Relaxed structures: P63/mmc Zr2InN(0001) on Fd-3m LaNi2(111)

7 cells of Zr2InN(0001) on 3 of LaNi2(111), with [1-540] along [1-21]; the film is strained by +2.5% and +2.5% in the plane and −2.0% along its normal. The learned potential PET-MAD placed the film on the substrate, for up to three pairs of terminations. DFT then relaxed up to 6 Å on each side of the interface, with the rest of the substrate held and the rest of the film rigid, and the same atoms of each slab alone.

The interface (14 In, 18 La, 14 N, 36 Ni and 28 Zr atoms), relaxed in r2SCAN+rVV10:
110
Lattice="0 8.9122 0 -7.7181 -4.4561 0 0 0 40.32" pbc="T T F"
La -7.705 -4.446 7.027
La -5.132 0.01 7.027
La -2.559 4.466 7.027
Ni -6.442 -2.217 8.551
Ni -7.705 -0.021 8.553
Ni -2.56 -0.021 8.553
Ni -6.405 2.237 8.552
Ni -3.87 2.239 8.551
Ni -1.26 2.237 8.552
Ni -5.133 4.435 8.553
Ni -3.833 6.693 8.552
Ni -1.297 6.695 8.551
La -5.139 -0.005 10.135
La -7.711 4.451 10.135
La -2.566 4.451 10.135
Ni -7.713 -1.488 10.645
Ni -5.14 2.968 10.645
Ni -2.568 7.424 10.645
La -7.716 1.481 11.149
La -2.571 1.481 11.149
La -5.143 5.937 11.149
Ni -6.432 -0.743 12.713
Ni -3.859 -0.743 12.713
Ni -1.286 -0.743 12.713
Ni -5.145 1.485 12.713
Ni 0 1.485 12.713
Ni -6.432 3.713 12.713
Ni -3.859 3.713 12.713
Ni -1.286 3.713 12.713
Ni -2.573 5.941 12.713
La -5.126 -2.922 14.316
La -7.679 1.45 14.314
La -2.623 1.481 14.316
Ni -7.714 -4.455 14.786
Ni -5.135 0.001 14.802
Ni -2.565 4.459 14.78
La -0.042 2.908 15.324
La -5.152 3.05 15.331
La -2.483 7.401 15.329
Ni -5.146 -1.507 16.849
Ni -6.436 0.762 16.848
Ni -1.224 0.748 16.904
Ni -3.823 0.757 16.853
Ni -2.543 3.015 16.89
Ni -6.447 5.158 16.909
Ni -3.823 5.162 16.895
Ni -1.323 5.202 16.888
Ni -0.023 7.471 16.905
La -7.491 -1.375 18.452
La -2.769 -1.336 18.458
La -5.168 2.735 18.454
Ni -2.275 1.645 18.938
Ni -5.13 5.618 18.945
Ni -0.285 6.122 18.949
Zr -0.006 0.008 21.037
Zr -5.486 -1.927 21.191
Zr -3.298 0.683 21.191
Zr -6.655 1.269 21.197
Zr -1.154 3.168 21.248
Zr -2.163 6.336 21.249
Zr -4.4 3.885 21.253
N -7.349 -2.55 22.396
N -1.816 -0.62 22.391
N -5.136 0.01 22.444
N -6.249 3.213 22.399
N -2.941 2.52 22.466
N -0.691 5.112 22.468
N -4.067 5.768 22.466
Zr -3.652 -1.252 23.61
Zr -6.972 -0.636 23.614
Zr -1.439 1.264 23.6
Zr -4.778 1.923 23.611
Zr -2.556 4.472 23.616
Zr -5.899 5.106 23.6
Zr -0.345 7.044 23.596
In -7.709 -4.445 26.046
In -5.503 -1.898 26.046
In -3.298 0.648 26.046
In -6.606 1.285 26.046
In -1.093 3.194 26.046
In -4.401 3.831 26.046
In -2.196 6.377 26.046
Zr -3.667 -1.261 28.476
Zr -6.974 -0.624 28.476
Zr -1.461 1.285 28.476
Zr -4.769 1.922 28.476
Zr -2.564 4.468 28.476
Zr -5.872 5.105 28.476
Zr -0.359 7.014 28.476
N -7.343 -2.534 29.702
N -1.83 -0.624 29.702
N -5.137 0.012 29.702
N -2.932 2.559 29.702
N -6.24 3.195 29.702
N -0.727 5.105 29.702
N -4.035 5.742 29.702
Zr -7.712 -4.444 30.891
Zr -5.507 -1.898 30.891
Zr -3.301 0.649 30.891
Zr -6.609 1.285 30.891
Zr -1.096 3.195 30.891
Zr -4.404 3.832 30.891
Zr -2.199 6.378 30.891
In -3.668 -1.268 33.351
In -6.975 -0.631 33.351
In -1.462 1.279 33.351
In -4.77 1.915 33.351
In -2.565 4.462 33.351
In -5.873 5.098 33.351
In -0.36 7.008 33.351

The strained slab of P63/mmc Zr2InN(0001) alone (14 In, 14 N and 28 Zr atoms), relaxed in r2SCAN+rVV10:
56
Lattice="0 8.9122 0 -7.7181 -4.4561 0 0 0 25.6" pbc="T T F"
Zr -5.515 -1.893 6.746
Zr -0.002 0.016 6.746
Zr -3.309 0.653 6.746
Zr -6.617 1.29 6.746
Zr -1.104 3.199 6.746
Zr -4.412 3.836 6.746
Zr -2.207 6.382 6.746
N -7.34 -2.524 7.955
N -1.828 -0.614 7.955
N -5.135 0.022 7.955
N -2.93 2.569 7.955
N -6.238 3.205 7.955
N -0.725 5.115 7.955
N -4.033 5.752 7.955
Zr -3.663 -1.25 9.135
Zr -6.971 -0.613 9.135
Zr -1.458 1.296 9.135
Zr -4.766 1.933 9.135
Zr -2.561 4.479 9.135
Zr -5.869 5.116 9.135
Zr -0.356 7.026 9.135
In -7.702 -4.438 11.579
In -5.497 -1.891 11.579
In -3.292 0.655 11.579
In -6.6 1.292 11.579
In -1.087 3.201 11.579
In -4.395 3.838 11.579
In -2.189 6.384 11.579
Zr -3.66 -1.254 14.009
Zr -6.968 -0.617 14.009
Zr -1.455 1.292 14.009
Zr -4.763 1.929 14.009
Zr -2.558 4.475 14.009
Zr -5.866 5.112 14.009
Zr -0.353 7.022 14.009
N -7.336 -2.527 15.235
N -1.823 -0.617 15.235
N -5.131 0.019 15.235
N -2.926 2.566 15.235
N -6.234 3.202 15.235
N -0.721 5.112 15.235
N -4.029 5.749 15.235
Zr -7.706 -4.437 16.424
Zr -5.501 -1.891 16.424
Zr -3.295 0.656 16.424
Zr -6.603 1.292 16.424
Zr -1.09 3.202 16.424
Zr -4.398 3.839 16.424
Zr -2.193 6.385 16.424
In -3.662 -1.26 18.883
In -6.969 -0.624 18.883
In -1.456 1.286 18.883
In -4.764 1.922 18.883
In -2.559 4.469 18.883
In -5.867 5.105 18.883
In -0.354 7.015 18.883

The interface (14 In, 18 La, 14 N, 36 Ni and 28 Zr atoms), relaxed in r2SCAN+rVV10:
110
Lattice="0 8.9122 0 -7.7181 -4.4561 0 0 0 40.32" pbc="T T F"
La -7.705 -4.446 7.068
La -5.132 0.01 7.068
La -2.559 4.466 7.068
Ni -6.442 -2.217 8.593
Ni -7.705 -0.021 8.595
Ni -2.56 -0.021 8.595
Ni -6.405 2.237 8.594
Ni -3.87 2.239 8.593
Ni -1.26 2.237 8.594
Ni -5.133 4.435 8.595
Ni -3.833 6.693 8.594
Ni -1.297 6.695 8.593
La -5.139 -0.005 10.177
La -7.711 4.451 10.177
La -2.566 4.451 10.177
Ni -7.713 -1.488 10.687
Ni -5.14 2.968 10.687
Ni -2.568 7.424 10.687
La -7.716 1.481 11.191
La -2.571 1.481 11.191
La -5.143 5.937 11.191
Ni -6.432 -0.743 12.755
Ni -3.859 -0.743 12.755
Ni -1.286 -0.743 12.755
Ni -5.145 1.485 12.755
Ni 0 1.485 12.755
Ni -6.432 3.713 12.755
Ni -3.859 3.713 12.755
Ni -1.286 3.713 12.755
Ni -2.573 5.941 12.755
La -5.169 -2.962 14.341
La -7.716 1.498 14.336
La -2.563 1.468 14.335
Ni -5.145 0.002 14.837
Ni -2.573 4.456 14.765
Ni 0 8.909 14.848
La -5.099 2.97 15.445
La -0.019 2.993 15.458
La -2.579 7.388 15.46
Ni -5.057 -1.469 16.919
Ni -6.462 0.657 16.908
Ni -3.903 0.802 16.919
Ni -1.238 0.818 16.914
Ni -2.575 3.021 16.879
Ni -6.387 5.127 16.915
Ni -3.81 5.162 16.877
Ni -1.334 5.173 16.885
Ni -0.07 7.418 16.915
La -7.274 -1.808 18.685
La -2.475 -0.934 18.703
La -5.647 2.739 18.686
Ni -2.627 1.798 18.902
Ni -0.24 5.716 18.906
Ni -4.835 5.839 18.891
In -2.579 4.456 19.201
In -4.43 -1.607 21.146
In -1.245 1.374 21.148
In -5.92 4.865 21.133
In -6.911 0.163 21.165
In -4.097 1.442 21.159
In -0.526 7.148 21.157
Zr -7.29 -2.501 23.533
Zr -1.881 -0.607 23.529
Zr -6.223 3.132 23.535
Zr -5.129 0.008 23.634
Zr -2.904 2.586 23.644
Zr -0.763 5.109 23.637
Zr -4.015 5.703 23.64
N -7.712 -4.451 24.731
N -5.491 -1.929 24.806
N -3.284 0.666 24.803
N -6.64 1.28 24.807
N -1.055 3.165 24.796
N -4.445 3.808 24.794
N -2.192 6.415 24.795
Zr -3.676 -1.266 25.982
Zr -6.984 -0.63 25.982
Zr -1.471 1.28 25.982
Zr -4.778 1.917 25.982
Zr -2.573 4.463 25.982
Zr -5.881 5.099 25.982
Zr -0.368 7.009 25.982
In -7.351 -2.539 28.411
In -1.838 -0.63 28.411
In -5.146 0.007 28.411
In -2.94 2.553 28.411
In -6.248 3.19 28.411
In -0.735 5.1 28.411
In -4.043 5.736 28.411
Zr -3.668 -1.269 30.851
Zr -6.976 -0.632 30.851
Zr -1.463 1.278 30.851
Zr -4.771 1.914 30.851
Zr -2.566 4.46 30.851
Zr -5.873 5.097 30.851
Zr -0.36 7.007 30.851
N -7.711 -4.452 32.009
N -5.506 -1.905 32.009
N -3.301 0.641 32.009
N -6.609 1.278 32.009
N -1.095 3.187 32.009
N -4.403 3.824 32.009
N -2.198 6.37 32.009
Zr -7.342 -2.545 33.273
Zr -1.829 -0.635 33.273
Zr -5.137 0.002 33.273
Zr -2.932 2.548 33.273
Zr -6.239 3.184 33.273
Zr -0.727 5.094 33.273
Zr -4.034 5.731 33.273

The strained slab of P63/mmc Zr2InN(0001) alone (14 In, 14 N and 28 Zr atoms), relaxed in r2SCAN+rVV10:
56
Lattice="0 8.9122 0 -7.7181 -4.4561 0 0 0 25.6" pbc="T T F"
In -3.638 -1.244 6.752
In -6.946 -0.608 6.752
In -1.433 1.302 6.752
In -4.74 1.939 6.752
In -2.536 4.487 6.752
In -5.843 5.122 6.752
In -0.33 7.032 6.752
Zr -7.327 -2.555 9.2
Zr -1.814 -0.646 9.2
Zr -5.122 -0.009 9.2
Zr -2.917 2.537 9.2
Zr -6.225 3.174 9.2
Zr -0.712 5.084 9.2
Zr -4.019 5.72 9.2
N -5.495 -1.915 10.416
N -3.289 0.631 10.416
N -6.597 1.267 10.416
N -1.084 3.177 10.416
N -4.392 3.814 10.416
N -7.7 4.45 10.416
N -2.187 6.36 10.416
Zr -3.666 -1.272 11.591
Zr -6.974 -0.636 11.591
Zr -1.461 1.274 11.591
Zr -4.769 1.911 11.591
Zr -2.564 4.457 11.591
Zr -5.872 5.094 11.591
Zr -0.359 7.003 11.591
In -7.341 -2.545 14.02
In -1.828 -0.635 14.02
In -5.136 0.001 14.02
In -2.931 2.547 14.02
In -6.239 3.184 14.02
In -0.726 5.094 14.02
In -4.034 5.73 14.02
Zr -3.659 -1.275 16.461
Zr -6.966 -0.638 16.461
Zr -1.454 1.272 16.461
Zr -4.761 1.908 16.461
Zr -2.556 4.455 16.461
Zr -5.864 5.091 16.461
Zr -0.351 7.001 16.461
N -5.497 -1.911 17.618
N -3.291 0.635 17.618
N -6.599 1.272 17.618
N -1.086 3.182 17.618
N -4.394 3.818 17.618
N -7.702 4.455 17.618
N -2.189 6.364 17.618
Zr -7.333 -2.551 18.883
Zr -1.82 -0.641 18.883
Zr -5.128 -0.004 18.883
Zr -2.922 2.542 18.883
Zr -6.23 3.179 18.883
Zr -0.717 5.088 18.883
Zr -4.025 5.725 18.883

The interface (14 In, 18 La, 14 N, 36 Ni and 28 Zr atoms), relaxed in r2SCAN+rVV10:
110
Lattice="0 8.9122 0 -7.7181 -4.4561 0 0 0 40.32" pbc="T T F"
Ni -7.708 -1.478 6.834
Ni -2.563 -1.478 6.834
La -7.714 1.48 6.757
La -2.568 1.48 6.757
Ni -5.136 2.978 6.834
La -5.141 5.936 6.757
Ni -7.713 -3.034 8.59
Ni -6.374 -0.717 8.595
Ni -3.91 -0.718 8.593
Ni -5.14 1.422 8.59
Ni -6.483 3.738 8.593
Ni -3.802 3.739 8.595
Ni -1.337 3.738 8.593
Ni -2.567 5.878 8.59
Ni -1.229 8.195 8.595
La -7.712 1.477 10.049
La -2.566 1.477 10.049
La -5.139 5.933 10.049
Ni -5.141 -0.005 10.683
Ni -7.714 4.452 10.683
Ni -2.568 4.452 10.683
La -7.714 -1.492 11.134
La -5.141 2.964 11.134
La -2.568 7.42 11.134
Ni -6.432 -3.713 12.715
Ni -5.145 -1.485 12.715
Ni -6.432 0.743 12.715
Ni -3.859 0.743 12.715
Ni -1.286 0.743 12.715
Ni -2.573 2.971 12.715
Ni -3.859 5.199 12.715
Ni -1.286 5.199 12.715
Ni 0 7.427 12.715
La -5.181 2.991 14.265
La 0 2.984 14.264
La -2.591 7.388 14.261
Ni -5.161 -2.969 14.778
Ni -2.587 1.485 14.781
Ni -0.009 5.94 14.796
La -5.116 0.015 15.428
La -0.064 0.026 15.439
La -2.6 4.397 15.471
Ni -6.424 -2.217 16.82
Ni -3.897 -2.192 16.824
Ni -7.706 0.03 16.85
Ni -2.588 0.021 16.828
Ni -3.87 2.235 16.807
Ni -1.283 2.243 16.82
Ni -5.148 4.487 16.822
Ni -1.272 6.714 16.836
Ni -6.446 2.265 16.852
La -5.475 0.072 18.721
La -7.414 4.387 18.724
La -2.384 5.049 18.732
In -5.073 -2.792 21.125
In -7.511 -0.279 21.321
In -6.034 2.795 21.311
In -1.688 6.962 21.323
In -3.852 0.402 21.485
In -0.752 1.143 21.5
In -2.922 3.474 21.495
Zr -5.455 -0.893 23.808
Zr -6.543 4.833 23.807
Zr -3.244 5.483 23.807
Zr -2.134 -0.255 23.918
Zr -7.654 1.655 23.863
Zr -4.342 2.285 23.911
Zr -1.043 2.936 23.922
N -6.904 -2.187 25.054
N -3.633 -1.542 25.053
N -5.823 0.995 25.064
N -2.509 1.648 25.096
N -4.715 4.215 25.053
N -1.42 4.851 25.063
N -0.281 8.02 25.069
Zr -5.077 -2.814 26.262
Zr -7.282 -0.268 26.262
Zr -3.974 0.369 26.262
Zr -0.667 1.006 26.262
Zr -6.179 2.915 26.262
Zr -2.872 3.552 26.262
Zr -1.769 6.735 26.262
In -5.445 -0.904 28.691
In -2.137 -0.268 28.691
In -7.65 1.642 28.691
In -4.342 2.278 28.691
In -1.034 2.915 28.691
In -6.547 4.825 28.691
In -3.24 5.461 28.691
Zr -5.079 -2.822 31.131
Zr -7.284 -0.276 31.131
Zr -3.976 0.361 31.131
Zr -0.668 0.998 31.131
Zr -6.181 2.907 31.131
Zr -2.873 3.544 31.131
Zr -1.771 6.727 31.131
N -6.916 -2.185 32.288
N -3.609 -1.549 32.288
N -5.814 0.998 32.288
N -2.506 1.634 32.288
N -4.711 4.181 32.288
N -1.403 4.817 32.288
N -0.301 8 32.288
Zr -5.444 -0.915 33.553
Zr -2.137 -0.278 33.553
Zr -7.65 1.632 33.553
Zr -4.342 2.268 33.553
Zr -1.034 2.905 33.553
Zr -6.547 4.815 33.553
Zr -3.239 5.451 33.553
